Relaxed point defects in Sc3Co (Pnma)

Each is one defect in a periodic cell, named by the atoms that it adds and removes. Nearby atoms may have rearranged, and its site needn't be the most stable one. Unless it was free, the lattice is the bulk crystal's, which may come from another functional.

One interstitial H atom (Co4HSc12), relaxed in r2SCAN with the lattice free:
17
Lattice="-0.0008 0.0136 5.8194 6.387 -0.0195 -0.0009 -0.026 8.6689 0.0202" pbc="T T T"
H 0.16 4.333 0.081
Co 3.894 6.201 0.216
Sc 0.334 2.124 0.717
Sc 2.103 8.057 0.915
Sc 2.053 4.862 1.168
Sc 5.2 8.095 1.737
Sc 5.316 4.905 2.022
Sc 3.521 2.181 2.135
Co 0.686 6.732 2.707
Co 5.78 2.414 3.103
Sc 2.945 6.529 3.661
Sc 1.151 0.592 3.796
Sc 1.25 3.803 4.056
Sc 4.442 0.552 4.623
Sc 4.307 3.724 4.88
Sc 6.126 6.467 5.077
Co 2.565 1.923 5.58
